Relaxed structures from a DFT study of the reaction O-SnMe(NMe2)2* + H2O → O-SnMe(NMe2)(OH)* + HNMe2 (co-reactant's ligand exchange; following O-H* + SnMe(NMe2)3 → O-SnMe(NMe2)2* + HNMe2; the grafted Sn is bonded to two O of the surface) on amorphous InGaZnO4 with 6.9 OH per nm²

They can include metastable forms and reference structures, such as a clean host or a free molecule. Learned potentials proposed many of the starting structures, and made any amorphous part.

A slab (C5Ga12H28In12N2O55SnZn12), relaxed in r2SCAN+rVV10 with the first 49 atoms held:
127
Lattice="10.829 0 0 0.3179 10.7511 0 0 0 27.5" pbc="T T F"
H 6.159 1.301 6.038
H 9.985 6.903 6
O 6.706 1.677 6.732
H 1.831 8.44 6.737
O 10.09 6.826 6.95
O 8.868 9.608 7.05
H 6.772 5.285 7.134
O 2.513 8.651 7.381
H 3.297 10.146 7.561
Zn 3.717 7.121 7.902
Zn 6.086 3.032 8.03
O 6.423 4.947 7.963
O 2.601 5.678 8.016
In 7.698 0.346 8.124
Zn 0.766 6.134 8.088
Ga 9.493 8.29 8.071
O 3.888 10.652 8.162
O 5.386 7.717 8.442
O 4.489 2.702 9.114
O 0.259 7.92 9.051
O 1.716 3.176 9.243
Zn 1.709 9.127 9.236
Ga 4.83 9.322 9.173
O 7.258 2.042 9.269
In 2.622 1.39 9.402
H 9.552 5.044 9.396
O 10.501 5.272 9.447
O 6.345 10.305 9.376
O 8.415 7.617 9.45
In 3.377 4.463 9.578
In 6.727 6.307 9.645
O 9.246 10.389 9.787
O 0.994 0.127 9.881
O 3.435 8.629 10.243
In 5.629 1.426 10.6
O 8.09 4.944 10.619
O 4.987 5.459 10.582
Ga 10.218 0.599 10.681
O 9.913 2.411 10.734
Zn 8.079 2.971 10.749
In 10.23 7.105 10.838
In 7.68 9.351 10.783
In 0.573 3.853 10.89
O 3.678 0.929 11.12
O 2.184 5.177 11.183
Zn 4.381 7.154 11.381
O 6.287 7.765 11.385
O 6.467 2.804 11.964
Zn 2.419 8.977 11.968
O 0.555 8.515 11.879
O 6.569 0.066 11.971
O 1.538 2.329 12.102
O 10.389 5.543 12.2
Zn 5.666 4.559 12.283
Ga 8.673 4.984 12.431
O 9.972 0.337 12.532
O 8.754 8.323 12.478
Ga 2.889 1.196 12.882
O 3.315 7.327 12.905
Ga 7.094 7.557 13.06
Ga 10.284 9.332 13.11
O 8.913 3.314 13.198
O 7.186 5.73 13.223
In 2.327 5.432 13.261
O 3.024 10.118 13.332
In 10.763 2.181 13.444
In 6.519 1.236 13.606
O 4.298 4.638 13.686
O 4.441 1.682 13.892
O 5.989 8.423 14.222
Zn 4.073 8.633 14.176
O 0.946 4.07 14.411
O 1.618 1.354 14.501
O 1.221 6.641 14.669
Ga 4.753 3.265 14.807
O 10.741 9.546 14.885
O 6.617 2.873 15.02
Ga 8.401 3.357 14.995
O 7.762 10.715 15.013
H 1.733 7.302 15.18
Zn 1.833 10.311 15.241
H 5.866 5.863 15.256
O 9.721 2.104 15.441
O 9.069 4.966 15.589
Ga 0.199 5.355 15.619
Ga 6.933 9.195 15.622
Zn 9.225 0.29 15.72
O 2.868 8.701 15.734
O 8.224 7.878 15.816
In 1.431 2.616 16.134
O 6.146 5.637 16.153
O 3.59 3.229 16.278
Zn 10.095 8.362 16.345
Ga 7.876 6.169 16.4
H 3.363 8.77 16.559
H 3.67 4.031 16.809
O 1.354 0.7 17.036
O 10.578 6.653 16.989
O 5.781 9.411 17.007
O 0.78 4.31 17.12
H 5.626 10.342 17.192
O 9.875 10.049 17.392
H 0.603 0.463 17.595
H 9.174 10.06 18.049
N 8.199 5.944 18.332
H 7.286 4.034 18.357
Sn 10.375 5.279 18.515
H 9.462 2.741 18.641
H 8.852 7.913 18.727
H 0.926 7.985 18.651
H 6.203 5.37 18.757
H 7.091 7.696 18.84
C 7.22 4.988 18.881
C 8.062 7.231 19.044
C 9.934 3.361 19.405
H 10.893 2.916 19.669
C 1.12 7.646 19.668
H 2.21 7.543 19.784
H 7.405 4.817 19.946
N 0.428 6.406 19.936
H 8.168 7.081 20.123
H 9.294 3.413 20.284
H 0.794 8.437 20.361
C 0.694 5.888 21.257
H 0.163 4.95 21.427
H 1.766 5.7 21.423
H 0.368 6.598 22.032

A slab (C5Ga12H28In12N2O55SnZn12), relaxed in r2SCAN+rVV10 with the first 49 atoms held:
127
Lattice="10.829 0 0 0.3179 10.7511 0 0 0 27.5" pbc="T T F"
H 6.159 1.301 6.038
H 9.985 6.903 6
O 6.706 1.677 6.732
H 1.831 8.44 6.737
O 10.09 6.826 6.95
O 8.868 9.608 7.05
H 6.772 5.285 7.134
O 2.513 8.651 7.381
H 3.297 10.146 7.561
Zn 3.717 7.121 7.902
Zn 6.086 3.032 8.03
O 6.423 4.947 7.963
O 2.601 5.678 8.016
In 7.698 0.346 8.124
Zn 0.766 6.134 8.088
Ga 9.493 8.29 8.071
O 3.888 10.652 8.162
O 5.386 7.717 8.442
O 4.489 2.702 9.114
O 0.259 7.92 9.051
O 1.716 3.176 9.243
Zn 1.709 9.127 9.236
Ga 4.83 9.322 9.173
O 7.258 2.042 9.269
In 2.622 1.39 9.402
H 9.552 5.044 9.396
O 10.501 5.272 9.447
O 6.345 10.305 9.376
O 8.415 7.617 9.45
In 3.377 4.463 9.578
In 6.727 6.307 9.645
O 9.246 10.389 9.787
O 0.994 0.127 9.881
O 3.435 8.629 10.243
In 5.629 1.426 10.6
O 8.09 4.944 10.619
O 4.987 5.459 10.582
Ga 10.218 0.599 10.681
O 9.913 2.411 10.734
Zn 8.079 2.971 10.749
In 10.23 7.105 10.838
In 7.68 9.351 10.783
In 0.573 3.853 10.89
O 3.678 0.929 11.12
O 2.184 5.177 11.183
Zn 4.381 7.154 11.381
O 6.287 7.765 11.385
O 6.467 2.804 11.964
Zn 2.419 8.977 11.968
O 0.554 8.515 11.881
O 6.566 0.063 11.975
O 1.538 2.338 12.105
O 10.393 5.541 12.202
Zn 5.668 4.56 12.286
Ga 8.676 4.983 12.431
O 9.969 0.335 12.53
O 8.754 8.319 12.484
Ga 2.888 1.198 12.882
O 3.318 7.329 12.905
Ga 7.091 7.55 13.055
Ga 10.284 9.331 13.113
O 8.911 3.308 13.186
O 7.184 5.725 13.218
In 2.329 5.43 13.262
O 3.031 10.119 13.328
In 10.759 2.176 13.443
In 6.517 1.234 13.609
O 4.295 4.637 13.686
O 4.439 1.68 13.896
O 5.998 8.394 14.241
Zn 4.081 8.633 14.174
O 0.951 4.065 14.441
O 1.614 1.355 14.495
O 1.228 6.633 14.664
Ga 4.749 3.266 14.807
O 10.74 9.558 14.886
O 6.614 2.877 15.019
Ga 8.396 3.367 14.982
O 7.752 10.71 15.025
H 1.734 7.296 15.174
Zn 1.846 10.311 15.234
H 5.882 5.929 15.33
O 9.711 2.111 15.436
O 9.069 4.991 15.525
Ga 0.179 5.362 15.62
Ga 6.918 9.194 15.644
Zn 9.216 0.296 15.721
O 2.88 8.705 15.733
O 8.219 7.909 15.926
In 1.418 2.618 16.135
O 6.186 5.646 16.202
O 3.578 3.233 16.279
Ga 7.926 6.166 16.43
Zn 10.116 8.39 16.368
H 3.4 8.805 16.541
H 3.686 4.017 16.831
O 1.382 0.698 17.025
O 10.58 6.67 16.963
O 5.705 9.439 16.973
O 0.7 4.293 17.149
H 5.566 10.374 17.154
O 9.913 10.085 17.405
H 0.621 0.451 17.567
H 9.395 2.562 18.083
H 7.45 3.867 18.15
H 9.219 10.106 18.07
N 8.287 5.801 18.339
Sn 10.481 5.351 18.587
H 6.335 5.101 18.742
C 7.365 4.742 18.797
H 8.741 7.805 18.851
H 10.691 1.792 18.999
H 7.02 7.395 18.963
C 9.792 2.422 19.093
C 8.035 7.022 19.136
H 0.603 7.694 19.488
H 9.053 1.841 19.668
N 10.071 3.686 19.735
H 7.611 4.437 19.816
C 0.596 6.709 19.952
H 1.623 6.391 20.129
H 8.153 6.815 20.205
H 0.899 2.947 20.868
H 10.899 6.746 20.904
C 10.779 3.498 20.983
H 0.174 4.455 21.456
H 10.162 2.924 21.69

A slab (C5Ga12H28In12N2O55SnZn12), relaxed in r2SCAN+rVV10 with the first 49 atoms held:
127
Lattice="10.829 0 0 0.3179 10.7511 0 0 0 27.5" pbc="T T F"
H 6.159 1.301 6.038
H 9.985 6.903 6
O 6.706 1.677 6.732
H 1.831 8.44 6.737
O 10.09 6.826 6.95
O 8.868 9.608 7.05
H 6.772 5.285 7.134
O 2.513 8.651 7.381
H 3.297 10.146 7.561
Zn 3.717 7.121 7.902
Zn 6.086 3.032 8.03
O 6.423 4.947 7.963
O 2.601 5.678 8.016
In 7.698 0.346 8.124
Zn 0.766 6.134 8.088
Ga 9.493 8.29 8.071
O 3.888 10.652 8.162
O 5.386 7.717 8.442
O 4.489 2.702 9.114
O 0.259 7.92 9.051
O 1.716 3.176 9.243
Zn 1.709 9.127 9.236
Ga 4.83 9.322 9.173
O 7.258 2.042 9.269
In 2.622 1.39 9.402
H 9.552 5.044 9.396
O 10.501 5.272 9.447
O 6.345 10.305 9.376
O 8.415 7.617 9.45
In 3.377 4.463 9.578
In 6.727 6.307 9.645
O 9.246 10.389 9.787
O 0.994 0.127 9.881
O 3.435 8.629 10.243
In 5.629 1.426 10.6
O 8.09 4.944 10.619
O 4.987 5.459 10.582
Ga 10.218 0.599 10.681
O 9.913 2.411 10.734
Zn 8.079 2.971 10.749
In 10.23 7.105 10.838
In 7.68 9.351 10.783
In 0.573 3.853 10.89
O 3.678 0.929 11.12
O 2.184 5.177 11.183
Zn 4.381 7.154 11.381
O 6.287 7.765 11.385
O 6.467 2.804 11.964
Zn 2.419 8.977 11.968
O 0.554 8.513 11.884
O 6.563 0.062 11.975
O 1.539 2.338 12.108
O 10.394 5.543 12.203
Zn 5.672 4.562 12.284
Ga 8.677 4.985 12.429
O 9.973 0.334 12.532
O 8.752 8.321 12.486
Ga 2.888 1.198 12.883
O 3.317 7.331 12.906
Ga 7.09 7.551 13.057
Ga 10.286 9.331 13.115
O 8.915 3.31 13.183
O 7.185 5.725 13.219
In 2.329 5.433 13.26
O 3.028 10.12 13.328
In 10.762 2.175 13.446
In 6.512 1.23 13.611
O 4.297 4.642 13.684
O 4.437 1.686 13.896
O 5.991 8.392 14.241
Zn 4.074 8.639 14.174
O 0.957 4.068 14.436
O 1.618 1.355 14.5
O 1.224 6.637 14.661
Ga 4.758 3.273 14.802
O 10.737 9.555 14.892
O 6.616 2.875 15.018
Ga 8.397 3.36 14.975
O 7.747 10.708 15.027
H 1.729 7.3 15.173
Zn 1.834 10.315 15.247
H 5.85 5.941 15.338
O 9.709 2.104 15.43
O 9.064 4.985 15.526
Ga 0.173 5.366 15.609
Ga 6.914 9.19 15.642
Zn 9.211 0.293 15.727
O 2.878 8.712 15.737
O 8.21 7.897 15.91
In 1.447 2.629 16.13
O 6.166 5.638 16.198
O 3.594 3.249 16.28
Ga 7.909 6.157 16.417
Zn 10.104 8.381 16.37
H 3.403 8.811 16.541
H 3.71 4.035 16.828
O 1.386 0.718 17.03
O 10.577 6.664 16.965
O 5.705 9.433 16.976
O 0.691 4.29 17.131
H 5.576 10.367 17.166
O 9.884 10.069 17.405
H 0.654 0.495 17.62
H 9.871 2.344 17.977
H 7.529 3.814 18.131
H 9.191 10.092 18.07
N 8.264 5.787 18.326
Sn 10.466 5.309 18.564
H 6.336 4.993 18.69
C 7.383 4.689 18.767
H 8.681 7.789 18.86
H 6.964 7.355 18.956
C 9.777 2.326 19.066
C 7.984 6.993 19.132
H 8.726 2.073 19.305
H 10.392 1.492 19.442
H 1 7.443 19.43
N 10.187 3.579 19.643
H 7.606 4.404 19.798
C 0.601 6.594 19.982
H 8.097 6.778 20.201
H 1.408 6.055 20.474
H 10.73 6.95 20.736
C 9.976 3.624 21.068
H 8.925 3.446 21.358
H 10.274 4.591 21.48
H 10.576 2.855 21.578

A slab (C5Ga12H28In12N2O55SnZn12), relaxed in r2SCAN+rVV10 with the first 49 atoms held:
127
Lattice="10.829 0 0 0.3179 10.7511 0 0 0 27.5" pbc="T T F"
H 6.159 1.301 6.038
H 9.985 6.903 6
O 6.706 1.677 6.732
H 1.832 8.44 6.737
O 10.09 6.826 6.95
O 8.868 9.608 7.05
H 6.772 5.285 7.134
O 2.513 8.651 7.381
H 3.297 10.146 7.561
Zn 3.717 7.121 7.902
Zn 6.086 3.032 8.03
O 6.423 4.947 7.963
O 2.601 5.678 8.016
In 7.698 0.346 8.124
Zn 0.766 6.134 8.088
Ga 9.493 8.29 8.071
O 3.888 10.652 8.162
O 5.386 7.717 8.442
O 4.489 2.702 9.114
O 0.259 7.92 9.051
O 1.716 3.176 9.243
Zn 1.709 9.127 9.236
Ga 4.83 9.322 9.173
O 7.258 2.042 9.269
In 2.622 1.39 9.402
H 9.552 5.044 9.396
O 10.501 5.272 9.447
O 8.415 7.617 9.45
O 6.345 10.305 9.376
In 3.377 4.463 9.578
In 6.727 6.307 9.645
O 9.246 10.39 9.787
O 0.994 0.127 9.881
O 3.435 8.628 10.243
In 5.629 1.426 10.6
O 8.09 4.944 10.619
O 4.987 5.459 10.582
Ga 10.218 0.599 10.681
O 9.913 2.411 10.734
Zn 8.079 2.971 10.749
In 10.23 7.105 10.838
In 7.68 9.351 10.783
In 0.573 3.853 10.89
O 3.678 0.929 11.12
O 2.184 5.177 11.183
Zn 4.381 7.154 11.381
O 6.286 7.765 11.385
O 6.467 2.804 11.964
Zn 2.419 8.978 11.968
O 0.555 8.513 11.881
O 6.568 0.066 11.972
O 1.538 2.331 12.104
O 10.39 5.543 12.201
Zn 5.668 4.56 12.283
Ga 8.674 4.983 12.43
O 9.974 0.334 12.533
O 8.754 8.322 12.478
Ga 2.89 1.198 12.883
O 3.315 7.328 12.905
Ga 7.094 7.557 13.06
Ga 10.285 9.329 13.112
O 8.914 3.313 13.196
O 7.188 5.73 13.224
In 2.326 5.433 13.261
O 3.023 10.12 13.331
In 10.762 2.177 13.445
In 6.515 1.236 13.606
O 4.298 4.642 13.685
O 4.438 1.687 13.894
O 5.985 8.422 14.22
Zn 4.07 8.635 14.174
O 0.945 4.071 14.413
O 1.617 1.354 14.503
O 1.223 6.642 14.672
Ga 4.756 3.272 14.809
O 10.738 9.541 14.89
O 6.617 2.871 15.022
Ga 8.401 3.352 14.992
O 7.76 10.714 15.012
H 5.826 5.874 15.233
H 1.733 7.302 15.183
Zn 1.83 10.311 15.243
O 9.719 2.1 15.44
O 9.06 4.962 15.589
Ga 0.196 5.357 15.618
Ga 6.93 9.196 15.618
Zn 9.224 0.286 15.722
O 2.872 8.706 15.736
O 8.214 7.871 15.808
In 1.432 2.619 16.134
O 6.114 5.631 16.122
O 3.588 3.235 16.279
Zn 10.085 8.353 16.35
Ga 7.845 6.16 16.375
H 3.375 8.783 16.557
H 3.669 4.036 16.811
O 1.352 0.704 17.037
O 10.571 6.644 16.991
O 5.78 9.409 17.005
O 0.773 4.309 17.122
H 5.629 10.339 17.196
O 9.862 10.041 17.391
H 0.606 0.469 17.604
H 9.167 10.059 18.054
H 7.239 4.011 18.306
N 8.154 5.919 18.304
Sn 10.329 5.247 18.495
H 9.457 2.691 18.557
H 6.154 5.345 18.709
H 1.071 7.86 18.673
H 8.818 7.881 18.715
C 7.169 4.962 18.838
H 7.059 7.669 18.853
C 8.031 7.196 19.036
C 9.885 3.312 19.346
H 10.842 2.885 19.645
C 0.887 7.678 19.732
H 7.345 4.78 19.903
N 0.405 6.331 19.94
H 8.148 7.03 20.112
H 11.008 8.445 20.093
H 9.209 3.342 20.198
H 1.832 7.833 20.271
C 0.191 6.022 21.334
H 10.669 4.995 21.459
H 10.283 6.691 21.812
H 1.127 6.12 21.903

A slab (C5Ga12H28In12N2O55SnZn12), relaxed in r2SCAN+rVV10 with the first 49 atoms held:
127
Lattice="10.829 0 0 0.3179 10.7511 0 0 0 30" pbc="T T F"
H 6.159 1.301 6.038
H 9.985 6.903 6
O 6.706 1.677 6.732
H 1.832 8.44 6.737
O 10.09 6.826 6.95
O 8.868 9.608 7.05
H 6.772 5.285 7.134
O 2.513 8.651 7.381
H 3.297 10.146 7.561
Zn 3.717 7.121 7.902
Zn 6.086 3.032 8.03
O 6.423 4.947 7.963
O 2.601 5.678 8.016
In 7.698 0.346 8.124
Zn 0.766 6.134 8.088
Ga 9.493 8.29 8.071
O 3.888 10.652 8.162
O 5.386 7.717 8.442
O 4.489 2.702 9.114
O 0.259 7.92 9.051
O 1.716 3.176 9.243
Zn 1.709 9.127 9.236
Ga 4.83 9.322 9.173
O 7.258 2.042 9.269
In 2.622 1.39 9.402
H 9.552 5.044 9.396
O 10.501 5.272 9.447
O 8.415 7.617 9.45
O 6.345 10.305 9.376
In 3.377 4.463 9.578
In 6.727 6.307 9.645
O 9.246 10.39 9.787
O 0.994 0.127 9.881
O 3.435 8.628 10.243
In 5.629 1.426 10.6
O 8.09 4.944 10.619
O 4.987 5.459 10.582
Ga 10.218 0.599 10.681
O 9.913 2.411 10.734
Zn 8.079 2.971 10.749
In 10.23 7.105 10.838
In 7.68 9.351 10.783
In 0.573 3.853 10.89
O 3.678 0.929 11.12
O 2.184 5.177 11.183
Zn 4.381 7.154 11.381
O 6.286 7.765 11.385
O 6.467 2.804 11.964
Zn 2.419 8.978 11.968
O 0.555 8.514 11.88
O 6.567 0.066 11.971
O 1.538 2.33 12.103
O 10.39 5.542 12.2
Zn 5.668 4.56 12.283
Ga 8.674 4.983 12.43
O 9.975 0.335 12.533
O 8.755 8.322 12.478
Ga 2.89 1.198 12.883
O 3.314 7.328 12.905
Ga 7.094 7.557 13.06
Ga 10.285 9.33 13.112
O 8.914 3.313 13.196
O 7.187 5.73 13.223
In 2.325 5.433 13.261
O 3.023 10.12 13.331
In 10.763 2.177 13.445
In 6.514 1.236 13.606
O 4.298 4.642 13.685
O 4.438 1.686 13.895
O 5.985 8.422 14.22
Zn 4.07 8.635 14.175
O 0.946 4.072 14.412
O 1.618 1.354 14.503
O 1.218 6.645 14.669
Ga 4.756 3.272 14.809
O 10.738 9.542 14.889
O 6.617 2.87 15.021
Ga 8.402 3.351 14.992
O 7.761 10.714 15.011
H 5.832 5.872 15.232
H 1.73 7.304 15.18
Zn 1.829 10.311 15.244
O 9.72 2.101 15.44
O 9.062 4.962 15.588
Ga 0.196 5.357 15.618
Ga 6.932 9.195 15.618
Zn 9.223 0.287 15.723
O 2.87 8.705 15.736
O 8.217 7.869 15.804
In 1.434 2.619 16.134
O 6.118 5.631 16.123
O 3.59 3.233 16.279
Zn 10.087 8.353 16.349
Ga 7.849 6.16 16.377
H 3.37 8.778 16.558
H 3.673 4.032 16.815
O 1.351 0.703 17.036
O 10.571 6.644 16.992
O 5.786 9.408 17.008
O 0.773 4.309 17.121
H 5.634 10.339 17.196
O 9.858 10.04 17.391
H 0.608 0.469 17.607
H 9.157 10.054 18.048
H 7.236 4.02 18.317
N 8.156 5.925 18.306
Sn 10.332 5.249 18.497
H 9.459 2.694 18.55
H 6.156 5.358 18.72
H 1.079 7.858 18.676
H 8.828 7.885 18.714
C 7.171 4.971 18.846
H 7.067 7.682 18.843
C 8.036 7.206 19.032
C 9.884 3.312 19.342
H 10.841 2.883 19.643
C 0.894 7.676 19.735
H 7.35 4.793 19.911
N 0.411 6.329 19.942
H 8.145 7.043 20.11
H 11.015 8.442 20.094
H 9.206 3.34 20.192
H 1.838 7.831 20.275
C 0.194 6.02 21.336
H 10.662 4.996 21.459
H 10.291 6.695 21.813
H 1.129 6.108 21.907

A slab (C5Ga12H30In12N2O56SnZn12), relaxed in r2SCAN+rVV10 with the first 49 atoms held:
130
Lattice="10.829 0 0 0.3179 10.7511 0 0 0 30" pbc="T T F"
H 6.159 1.301 6.038
H 9.985 6.903 6
O 6.706 1.677 6.732
H 1.832 8.44 6.737
O 10.09 6.826 6.95
O 8.868 9.608 7.05
H 6.772 5.285 7.134
O 2.513 8.651 7.381
H 3.297 10.146 7.561
Zn 3.717 7.121 7.902
Zn 6.086 3.032 8.03
O 6.423 4.947 7.963
O 2.601 5.678 8.016
In 7.698 0.346 8.124
Zn 0.766 6.134 8.088
Ga 9.493 8.29 8.071
O 3.888 10.652 8.162
O 5.386 7.717 8.442
O 4.489 2.702 9.114
O 0.259 7.92 9.051
O 1.716 3.176 9.243
Zn 1.709 9.127 9.236
Ga 4.83 9.322 9.173
O 7.258 2.042 9.269
In 2.622 1.39 9.402
H 9.552 5.044 9.396
O 10.501 5.272 9.447
O 8.415 7.617 9.45
O 6.345 10.305 9.376
In 3.377 4.463 9.578
In 6.727 6.307 9.645
O 9.246 10.39 9.787
O 0.994 0.127 9.881
O 3.435 8.628 10.243
In 5.629 1.426 10.6
O 8.09 4.944 10.619
O 4.987 5.459 10.582
Ga 10.218 0.599 10.681
O 9.913 2.411 10.734
Zn 8.079 2.971 10.749
In 10.23 7.105 10.838
In 7.68 9.351 10.783
In 0.573 3.853 10.89
O 3.678 0.929 11.12
O 2.184 5.177 11.183
Zn 4.381 7.154 11.381
O 6.286 7.765 11.385
O 6.467 2.804 11.964
Zn 2.419 8.978 11.968
O 0.558 8.514 11.881
O 6.574 0.068 11.976
O 1.533 2.323 12.097
O 10.386 5.544 12.2
Zn 5.663 4.553 12.277
Ga 8.67 4.985 12.432
O 9.972 0.337 12.533
O 8.76 8.323 12.485
Ga 2.883 1.193 12.88
O 3.324 7.329 12.912
Ga 7.096 7.56 13.054
Ga 10.294 9.335 13.115
O 8.905 3.309 13.182
O 7.175 5.731 13.222
In 2.342 5.425 13.259
O 3.026 10.112 13.337
In 10.763 2.182 13.453
In 6.521 1.246 13.61
O 4.298 4.623 13.668
O 4.438 1.661 13.896
O 6.014 8.433 14.224
Zn 4.093 8.634 14.17
O 0.969 4.067 14.4
O 1.622 1.358 14.496
O 1.207 6.64 14.644
Ga 4.713 3.248 14.807
O 10.77 9.569 14.887
O 6.598 2.908 15.009
Ga 8.388 3.37 14.979
O 7.754 10.742 15.044
H 6.182 5.756 15.15
H 1.692 7.313 15.151
Zn 1.869 10.313 15.243
O 9.704 2.123 15.43
O 9.08 5.002 15.492
Ga 0.18 5.34 15.585
Ga 6.923 9.214 15.638
Zn 9.227 0.31 15.725
O 2.946 8.713 15.786
O 8.259 7.97 15.926
In 1.494 2.632 16.134
O 6.299 5.75 16.111
O 3.571 3.309 16.275
Zn 10.15 8.426 16.381
Ga 8.048 6.225 16.458
H 3.537 8.937 16.523
H 3.562 4.239 16.633
H 4.761 5.969 16.745
H 3.344 6.625 16.739
O 10.535 6.662 16.936
O 5.661 9.44 16.93
O 1.418 0.713 17.032
O 0.709 4.296 17.1
O 3.831 5.861 17.072
H 5.59 10.361 17.198
O 9.959 10.116 17.411
H 0.662 0.474 17.586
H 9.285 10.117 18.095
H 7.565 3.885 18.204
H 1.272 7.993 18.213
N 8.31 5.858 18.367
Sn 10.544 5.373 18.563
H 6.356 5.085 18.674
C 7.4 4.784 18.802
H 8.762 7.855 18.886
H 7.032 7.447 18.993
H 9.745 2.857 19.153
C 8.049 7.076 19.162
H 2.579 7.515 19.301
C 1.509 7.77 19.253
C 10.248 3.603 19.767
N 0.672 6.7 19.757
H 1.358 8.69 19.837
H 7.567 4.537 19.854
H 0.413 3.236 20.025
H 8.175 6.87 20.231
H 9.676 3.779 20.676
C 1.026 6.331 21.11
H 2.076 6.011 21.199
H 0.397 5.518 21.476
H 0.888 7.183 21.791

A slab (C5Ga12H30In12N2O56SnZn12), relaxed in r2SCAN+rVV10 with the first 49 atoms held:
130
Lattice="10.829 0 0 0.3179 10.7511 0 0 0 30" pbc="T T F"
H 6.159 1.301 6.038
H 9.985 6.903 6
O 6.706 1.677 6.732
H 1.832 8.44 6.737
O 10.09 6.826 6.95
O 8.868 9.608 7.05
H 6.772 5.285 7.134
O 2.513 8.651 7.381
H 3.297 10.146 7.561
Zn 3.717 7.121 7.902
Zn 6.086 3.032 8.03
O 6.423 4.947 7.963
O 2.601 5.678 8.016
In 7.698 0.346 8.124
Zn 0.766 6.134 8.088
Ga 9.493 8.29 8.071
O 3.888 10.652 8.162
O 5.386 7.717 8.442
O 4.489 2.702 9.114
O 0.259 7.92 9.051
O 1.716 3.176 9.243
Zn 1.709 9.127 9.236
Ga 4.83 9.322 9.173
O 7.258 2.042 9.269
In 2.622 1.39 9.402
H 9.552 5.044 9.396
O 10.501 5.272 9.447
O 8.415 7.617 9.45
O 6.345 10.305 9.376
In 3.377 4.463 9.578
In 6.727 6.307 9.645
O 9.246 10.39 9.787
O 0.994 0.127 9.881
O 3.435 8.628 10.243
In 5.629 1.426 10.6
O 8.09 4.944 10.619
O 4.987 5.459 10.582
Ga 10.218 0.599 10.681
O 9.913 2.411 10.734
Zn 8.079 2.971 10.749
In 10.23 7.105 10.838
In 7.68 9.351 10.783
In 0.573 3.853 10.89
O 3.678 0.929 11.12
O 2.184 5.177 11.183
Zn 4.381 7.154 11.381
O 6.286 7.765 11.385
O 6.467 2.804 11.964
Zn 2.419 8.978 11.968
O 0.553 8.52 11.878
O 6.567 0.064 11.978
O 1.53 2.325 12.097
O 10.388 5.545 12.201
Zn 5.665 4.558 12.299
Ga 8.67 4.988 12.428
O 9.962 0.34 12.53
O 8.752 8.32 12.491
Ga 2.885 1.193 12.875
O 3.326 7.329 12.909
Ga 7.089 7.546 13.056
Ga 10.285 9.338 13.109
O 8.908 3.322 13.193
O 7.177 5.722 13.224
In 2.342 5.426 13.256
O 3.039 10.113 13.327
In 10.756 2.182 13.45
In 6.521 1.245 13.611
O 4.293 4.626 13.697
O 4.44 1.669 13.882
Zn 4.095 8.635 14.17
O 6.013 8.37 14.271
O 0.962 4.057 14.402
O 1.617 1.351 14.488
O 1.204 6.636 14.625
Ga 4.718 3.242 14.819
O 10.751 9.583 14.88
O 6.6 2.908 15.017
Ga 8.385 3.39 14.987
O 7.74 10.715 15.036
H 1.712 7.282 15.152
Zn 1.859 10.316 15.237
O 9.694 2.13 15.43
O 9.065 5.021 15.53
H 5.991 5.967 15.518
Ga 0.169 5.342 15.566
Zn 9.207 0.319 15.716
O 2.903 8.715 15.74
Ga 6.92 9.194 15.669
O 8.25 7.957 16.02
In 1.498 2.622 16.124
O 3.593 3.191 16.295
O 6.279 5.77 16.42
Zn 10.149 8.444 16.369
H 3.449 8.848 16.527
Ga 8.065 6.213 16.573
H 3.723 3.942 16.939
O 10.616 6.701 16.92
O 1.382 0.713 17.037
O 5.668 9.455 16.962
O 0.712 4.289 17.083
H 5.531 10.391 17.134
O 9.931 10.134 17.413
H 4.736 5.691 17.482
H 0.602 0.486 17.561
H 1.528 8.127 17.855
O 4.044 5.2 17.971
H 9.217 10.124 18.056
H 3.302 5.789 18.188
H 7.875 3.838 18.357
N 8.513 5.849 18.463
Sn 10.808 5.475 18.564
H 6.625 4.969 18.894
H 8.883 7.873 18.944
C 1.737 8.002 18.916
C 7.691 4.731 18.959
H 2.789 8.278 19.08
H 7.202 7.367 19.198
N 1.524 6.62 19.321
C 8.248 7.049 19.28
H 1.126 8.721 19.483
H 9.994 3.109 19.599
C 10.643 3.879 20.012
H 7.935 4.503 20
H 0.816 3.468 20.134
H 8.463 6.853 20.337
C 1.906 6.43 20.71
H 2.975 6.643 20.836
H 10.261 4.208 20.978
H 1.74 5.401 21.027
H 1.36 7.094 21.4
